Relaxed surfaces of ZrSbYb (P4/nmm)

Miller indices refer to the conventional cell with roughly a = 4.4 Å, c = 8.2 Å. A slab's termination, or an adsorbate's site, needn't be the most stable one. Unless it was free, the lattice is the bulk crystal's, which may come from another functional.

A (001) slab (4 Sb, 4 Yb and 4 Zr atoms), relaxed in r2SCAN:
12
Lattice="4.3807 0 0 0 4.3807 0 0 0 28.9109" pbc="T T F"
Yb 0 2.19 7.696
Sb 2.19 0 8.198
Zr 0 0 10.381
Zr 2.19 2.19 10.381
Sb 0 2.19 12.543
Yb 2.19 0 13.152
Yb 0 2.19 15.759
Sb 2.19 0 16.368
Zr 0 0 18.53
Zr 2.19 2.19 18.53
Sb 0 2.19 20.713
Yb 2.19 0 21.215
